Relaxed structures from a DFT study of gaseous BiMe; name: methylbismuth

They can include metastable forms and fragments. An ion may have rearranged or come apart. Learned potentials proposed many of the starting structures.

The neutral form of BiMe (1 Bi, 1 C and 3 H atoms, triplet), relaxed in ωB97X-D3(BJ):
5
pbc="F F F"
Bi -1.848 0.375 -0.708
C 0.21 -0.043 0.081
H 0.665 -0.851 -0.493
H 0.148 -0.335 1.129
H 0.825 0.854 -0.008

The cation of BiMe (1 Bi, 1 C and 3 H atoms, charge +1, doublet), relaxed in ωB97X-D3(BJ):
5
pbc="F F F"
Bi -0.999 -1.231 1.152
C 0.095 0.153 -0.134
H 1.129 -0.213 -0.155
H 0.082 1.16 0.284
H -0.307 0.132 -1.147

The anion of BiMe (1 Bi, 1 C and 3 H atoms, charge -1, doublet), relaxed in ωB97X-D3(BJ):
5
pbc="F F F"
Bi -1.898 0.369 -0.726
C 0.215 -0.033 0.093
H 0.651 -0.848 -0.493
H 0.182 -0.337 1.141
H 0.849 0.849 -0.015
